Relaxed structures: Cmcm ScGe2(010) on Fm-3m Pt(100)

1 cell of ScGe2(010) on 2 of Pt(100), with [100] along [001]; the film is strained by +4.2% and +1.7% in the plane and −2.3% along its normal. The learned potential PET-MAD placed the film on the substrate, for up to three pairs of terminations. DFT then relaxed up to 6 Å on each side of the interface, with the rest of the substrate held and the rest of the film rigid, and the same atoms of each slab alone.

The interface (8 Ge, 12 Pt and 4 Sc atoms), relaxed in r2SCAN+rVV10:
24
Lattice="2.7828 2.7828 0 -2.7828 2.7828 0 0 0 38.4" pbc="T T F"
Pt -1.391 1.393 7.345
Pt 1.392 1.393 7.345
Pt 0 2.783 9.257
Pt 2.782 2.782 9.257
Pt 1.39 1.391 11.218
Pt 1.39 4.174 11.218
Pt -2.782 2.782 13.148
Pt 0.001 2.782 13.154
Pt -1.389 1.389 15.133
Pt -1.389 4.172 15.072
Pt -2.779 2.78 17.148
Pt 0.004 2.779 17.135
Ge -1.385 1.388 19.103
Sc -1.385 4.171 19.054
Ge -2.774 2.779 21.161
Sc 0.009 2.779 21.761
Ge -1.371 1.385 23.918
Ge -1.383 4.166 23.942
Sc -2.774 2.777 26.101
Ge 0.01 2.776 26.742
Ge -1.381 4.172 28.497
Sc -1.382 1.39 28.942
Ge 0.026 2.77 31.149
Ge 2.781 2.782 31.151

The strained slab of Cmcm ScGe2(010) alone (8 Ge and 4 Sc atoms), relaxed in r2SCAN+rVV10:
12
Lattice="2.7828 2.7828 0 -2.7828 2.7828 0 0 0 25.6" pbc="T T F"
Sc -1.375 4.168 6.808
Ge -1.374 1.385 6.999
Ge -2.767 2.777 8.901
Sc 0.016 2.777 9.427
Ge -1.364 1.386 11.595
Ge -1.376 4.167 11.619
Sc -2.767 2.778 13.779
Ge 0.017 2.777 14.419
Ge -1.373 4.173 16.175
Sc -1.374 1.391 16.619
Ge -2.777 2.783 18.828
Ge 0.034 2.771 18.826

The interface (8 Ge, 12 Pt and 4 Sc atoms), relaxed in r2SCAN+rVV10:
24
Lattice="2.7828 2.7828 0 -2.7828 2.7828 0 0 0 38.4" pbc="T T F"
Pt -1.391 1.393 7.342
Pt 1.392 1.393 7.342
Pt 0 2.783 9.254
Pt 2.782 2.782 9.254
Pt 1.39 1.391 11.216
Pt 1.39 4.174 11.216
Pt 0.001 2.784 13.135
Pt 0.001 0.001 13.156
Pt -1.388 1.393 15.115
Pt -1.388 4.176 15.114
Pt -2.777 2.785 17.054
Pt 0.006 2.785 17.281
Ge -1.384 1.395 18.885
Ge -1.384 4.178 18.89
Sc -2.773 2.788 21.042
Ge 0.011 2.788 21.796
Ge -1.381 4.18 23.456
Sc -1.381 1.399 24.1
Ge -2.775 2.784 26.284
Ge 0.02 2.786 26.26
Sc -1.386 4.175 28.413
Ge -1.383 1.391 29.085
Ge -2.777 2.788 30.928
Sc 0.006 2.788 31.105

The strained slab of Cmcm ScGe2(010) alone (8 Ge and 4 Sc atoms), relaxed in r2SCAN+rVV10:
12
Lattice="2.7828 2.7828 0 -2.7828 2.7828 0 0 0 25.6" pbc="T T F"
Ge -1.383 1.412 6.679
Ge -1.359 4.177 6.698
Sc -2.765 2.799 8.876
Ge 0.018 2.798 9.451
Ge -1.372 4.187 11.179
Sc -1.372 1.406 11.823
Ge -2.766 2.792 14.007
Ge 0.029 2.794 13.983
Sc -1.377 4.183 16.136
Ge -1.374 1.398 16.808
Ge -2.767 2.795 18.652
Sc 0.015 2.795 18.828
